Relaxed structures: GaSb/In0.8125Ga0.1875As0.6875Sb0.3125 on GaSb(001)

Each layer is strained to the substrate's lattice, and an alloy is one quasirandom cell.

A superlattice of the two layers (As18Ga29In19Sb30), relaxed in r2SCAN:
96
Lattice="8.6394 0 0 0 8.6394 0 0 0 36.8509" pbc="T T T"
Ga 4.337 4.331 0.736
Ga 8.614 4.34 0.696
Ga 8.593 8.612 0.699
Ga 4.357 8.624 0.761
Sb 2.147 4.343 2.227
Sb 2.142 8.61 2.22
Sb 6.487 4.319 2.273
Sb 6.491 8.636 2.302
Ga 2.149 2.155 3.74
Ga 6.488 2.166 3.807
Ga 2.152 6.479 3.789
Ga 6.484 6.47 3.809
Sb 0.014 2.162 5.322
Sb 4.304 2.16 5.306
Sb 0.004 6.476 5.336
Sb 4.314 6.477 5.326
Ga 0.004 0.002 6.858
Ga 4.316 0.003 6.853
Ga 0.005 4.317 6.862
Ga 4.315 4.315 6.857
Sb 2.161 0.001 8.395
Sb 6.48 0.003 8.389
Sb 2.159 4.32 8.398
Sb 6.481 4.318 8.393
Ga 2.157 2.161 9.929
Ga 6.483 2.158 9.931
Ga 2.159 6.48 9.93
Ga 6.483 6.482 9.932
Sb 0.004 2.156 11.473
Sb 4.317 2.164 11.455
Sb 0.007 6.485 11.477
Sb 4.316 6.478 11.463
Ga 0.014 0.004 13.027
Ga 4.308 0.006 12.984
Ga 0.002 4.318 13.007
Ga 4.321 4.316 12.999
Sb 6.456 0.006 14.512
Sb 2.167 4.309 14.54
Sb 6.477 4.321 14.533
Sb 2.188 0.015 14.571
Ga 6.457 6.497 16.048
Ga 2.19 2.18 16.13
Ga 6.464 2.15 16.057
Ga 2.19 6.465 16.074
Sb 8.631 6.514 17.528
Sb 8.61 2.132 17.579
Sb 4.339 6.427 17.63
Sb 4.368 2.224 17.675
Ga 4.436 4.35 19.25
In 8.522 4.347 19.243
In 4.339 8.622 19.368
In 8.619 8.616 19.359
Sb 2.246 4.308 20.73
As 6.388 4.426 20.793
As 2.154 0.009 20.86
As 6.482 8.538 20.922
In 6.46 2.198 22.281
Ga 6.46 6.45 22.297
In 2.165 2.105 22.442
In 2.153 6.53 22.398
As 4.443 6.467 23.756
As 8.498 6.455 23.776
As 4.375 2.169 23.881
As 8.574 2.176 23.865
In 4.453 8.598 25.301
In 8.494 8.616 25.336
In 8.587 4.335 25.398
In 4.368 4.359 25.366
Sb 2.183 0.019 26.895
As 2.178 4.296 26.853
As 6.46 4.398 26.986
As 6.444 8.56 26.998
Ga 6.451 6.479 28.359
In 6.397 2.161 28.46
In 2.182 6.362 28.452
In 2.291 2.276 28.568
Sb 8.514 6.485 29.978
Sb 8.617 2.152 30.12
Sb 4.445 6.393 30.066
As 4.397 2.256 30.198
In 4.359 0.05 31.702
Ga 4.482 4.273 31.652
In 8.471 4.368 31.752
In 8.605 8.587 31.807
Sb 2.272 4.325 33.112
As 2.187 8.635 33.225
As 6.349 4.398 33.303
As 6.45 8.545 33.343
Ga 6.423 6.473 34.747
In 2.172 2.105 34.788
In 6.451 2.158 34.76
In 2.197 6.535 34.794
As 8.525 6.473 36.162
As 4.322 2.142 36.323
As 8.623 2.157 36.273
As 4.422 6.493 36.254
